Relaxed structures: P63/mmc WSe2(0001) on R-3 CaPdF6(01-12)

6 cells of WSe2(0001) on 2 of CaPdF6(01-12), with [1-100] along [01-1-1]; the film is strained by +2.2% and −0.2% in the plane and −0.2% along its normal. The learned potential PET-MAD placed the film on the substrate, for up to three pairs of terminations. DFT then relaxed up to 6 Å on each side of the interface, with the rest of the substrate held and the rest of the film rigid, and the same atoms of each slab alone.

The interface (10 Ca, 60 F, 10 Pd, 48 Se and 24 W atoms), relaxed in r2SCAN+rVV10:
152
Lattice="0 5.7043 0 -10.1161 0 0 0 0 57.6" pbc="T T F"
F -6.681 5.679 6.959
F -1.623 5.679 6.959
F -9.078 0.579 7.976
F -4.02 0.579 7.976
F -8.258 3.657 7.951
F -3.2 3.657 7.951
Pd -7.537 5.327 8.592
Pd -2.479 5.327 8.592
Ca -10.022 2.443 8.719
Ca -4.964 2.443 8.719
F -6.835 1.287 9.235
F -1.777 1.287 9.235
F -6.002 4.363 9.203
F -0.944 4.363 9.203
F -8.384 4.961 10.307
F -3.326 4.961 10.307
F -9.229 2.137 10.749
F -4.171 2.137 10.749
F -6.587 2.762 11.745
F -1.529 2.762 11.745
F -5.749 0.155 11.794
F -0.691 0.155 11.794
Pd -5.058 1.829 12.417
Pd 0 1.829 12.417
Ca -7.587 4.681 12.417
Ca -2.529 4.681 12.417
F -9.428 3.507 13.029
F -4.369 3.507 13.029
F -8.572 0.909 13.077
F -3.514 0.909 13.077
F -5.913 1.52 14.101
F -0.855 1.52 14.101
F -6.732 4.38 14.495
F -1.674 4.38 14.495
F -9.131 4.991 15.52
F -4.073 4.991 15.52
F -8.276 2.394 15.567
F -3.218 2.394 15.567
Ca -5.058 1.219 16.18
Ca 0 1.219 16.18
Pd -7.587 4.071 16.18
Pd -2.529 4.071 16.18
F -6.899 0.045 16.792
F -1.84 0.045 16.792
F -6.043 3.152 16.84
F -0.985 3.152 16.84
F -8.442 3.762 17.864
F -3.384 3.762 17.864
F -9.261 0.919 18.258
F -4.203 0.919 18.258
F -6.602 1.529 19.283
F -1.544 1.529 19.283
F -5.747 4.636 19.33
F -0.689 4.636 19.33
Pd -5.054 0.593 19.943
Pd -0.003 0.612 19.934
Ca -7.554 3.455 19.989
Ca -2.487 3.456 19.981
F -4.29 2.24 20.575
F -9.398 2.277 20.567
F -8.654 5.324 20.763
F -3.582 5.296 20.758
F -5.983 0.243 21.587
F -0.947 0.378 21.572
F -6.444 2.962 21.953
F -1.454 3.415 22.102
F -2.946 1.216 23.023
F -8.735 3.596 23.028
F -7.968 1.005 23.26
Ca -9.851 5.46 23.282
Ca -4.764 5.671 23.381
F -3.66 3.782 23.568
Pd -7.201 2.704 23.725
Pd -2.081 2.726 23.824
F -0.512 1.675 24.124
F -6.443 4.399 24.235
F -5.661 1.763 24.39
F -1.196 4.261 24.602
F -8.012 2.562 25.415
F -2.754 2.047 25.454
Se -7.693 0.904 27.735
Se -4.322 0.918 27.727
Se -0.945 0.918 27.727
Se -9.385 3.773 27.725
Se -6.009 3.767 27.718
Se -2.639 3.793 27.735
W -7.694 2.825 29.374
W -4.323 2.833 29.377
W -0.954 2.832 29.378
W -9.381 5.678 29.388
W -6.008 5.673 29.384
W -2.634 5.69 29.388
Se -7.692 0.917 31.03
Se -4.325 0.923 31.028
Se -0.948 0.925 31.033
Se -9.38 3.765 31.027
Se -6.01 3.764 31.027
Se -2.638 3.775 31.029
Se -9.386 1.835 34.314
Se -6.014 1.835 34.314
Se -2.642 1.835 34.314
Se -7.701 4.688 34.314
Se -4.328 4.688 34.314
Se -0.956 4.688 34.314
W -7.7 2.779 35.969
W -4.328 2.779 35.969
W -0.956 2.779 35.969
W -9.386 5.631 35.969
W -6.014 5.631 35.969
W -2.642 5.631 35.969
Se -9.387 1.835 37.623
Se -6.015 1.835 37.623
Se -2.643 1.835 37.623
Se -7.701 4.687 37.623
Se -4.329 4.687 37.623
Se -0.957 4.687 37.623
Se -7.7 2.779 40.84
Se -4.328 2.779 40.84
Se -0.956 2.779 40.84
Se -9.386 5.631 40.84
Se -6.014 5.631 40.84
Se -2.642 5.631 40.84
W -9.386 1.836 42.495
W -6.014 1.836 42.495
W -2.642 1.836 42.495
W -7.7 4.688 42.495
W -4.328 4.688 42.495
W -0.956 4.688 42.495
Se -7.701 2.779 44.149
Se -4.328 2.779 44.149
Se -0.956 2.779 44.149
Se -9.386 5.631 44.149
Se -6.014 5.631 44.149
Se -2.642 5.631 44.149
Se -9.378 1.842 47.473
Se -6.006 1.842 47.473
Se -2.634 1.842 47.473
Se -7.692 4.694 47.473
Se -4.32 4.694 47.473
Se -0.948 4.694 47.473
W -7.692 2.784 49.122
W -4.32 2.784 49.122
W -0.948 2.784 49.122
W -9.378 5.637 49.122
W -6.006 5.637 49.122
W -2.634 5.637 49.122
Se -9.375 1.841 50.773
Se -6.003 1.841 50.773
Se -2.631 1.841 50.773
Se -7.689 4.694 50.773
Se -4.317 4.694 50.773
Se -0.945 4.694 50.773

The strained slab of P63/mmc WSe2(0001) alone (48 Se and 24 W atoms), relaxed in r2SCAN+rVV10:
72
Lattice="0 5.7043 0 -10.1161 0 0 0 0 36" pbc="T T F"
Se -7.72 0.936 6.476
Se -4.348 0.936 6.476
Se -0.976 0.936 6.476
Se -9.406 3.788 6.476
Se -6.034 3.788 6.476
Se -2.662 3.788 6.476
W -7.72 2.846 8.129
W -4.348 2.846 8.129
W -0.976 2.846 8.129
W -9.406 5.698 8.128
W -6.034 5.698 8.128
W -2.662 5.698 8.128
Se -7.72 0.936 9.78
Se -4.348 0.936 9.78
Se -0.976 0.936 9.78
Se -9.406 3.788 9.78
Se -6.034 3.788 9.78
Se -2.662 3.788 9.78
Se -9.406 1.878 13.023
Se -6.034 1.878 13.023
Se -2.662 1.878 13.023
Se -7.72 4.73 13.023
Se -4.348 4.73 13.023
Se -0.976 4.73 13.023
W -7.72 2.821 14.677
W -4.348 2.821 14.677
W -0.976 2.821 14.677
W -9.406 5.673 14.677
W -6.034 5.673 14.677
W -2.662 5.673 14.677
Se -9.406 1.878 16.332
Se -6.034 1.878 16.332
Se -2.662 1.878 16.332
Se -7.72 4.73 16.332
Se -4.348 4.73 16.332
Se -0.976 4.73 16.332
Se -7.72 2.822 19.549
Se -4.348 2.822 19.549
Se -0.976 2.822 19.549
Se -9.406 5.674 19.549
Se -6.034 5.674 19.549
Se -2.662 5.674 19.549
W -9.405 1.879 21.203
W -6.033 1.879 21.203
W -2.661 1.879 21.203
W -7.72 4.731 21.203
W -4.347 4.731 21.203
W -0.975 4.731 21.203
Se -7.72 2.822 22.858
Se -4.348 2.822 22.858
Se -0.976 2.822 22.858
Se -9.406 5.674 22.858
Se -6.034 5.674 22.858
Se -2.662 5.674 22.858
Se -9.397 1.885 26.181
Se -6.025 1.885 26.181
Se -2.653 1.885 26.181
Se -7.711 4.737 26.181
Se -4.339 4.737 26.181
Se -0.967 4.737 26.181
W -7.711 2.827 27.83
W -4.339 2.827 27.83
W -0.967 2.827 27.83
W -9.397 5.679 27.83
W -6.025 5.679 27.83
W -2.653 5.679 27.83
Se -9.395 1.884 29.482
Se -6.023 1.884 29.482
Se -2.65 1.884 29.482
Se -7.709 4.736 29.482
Se -4.337 4.736 29.482
Se -0.964 4.736 29.482
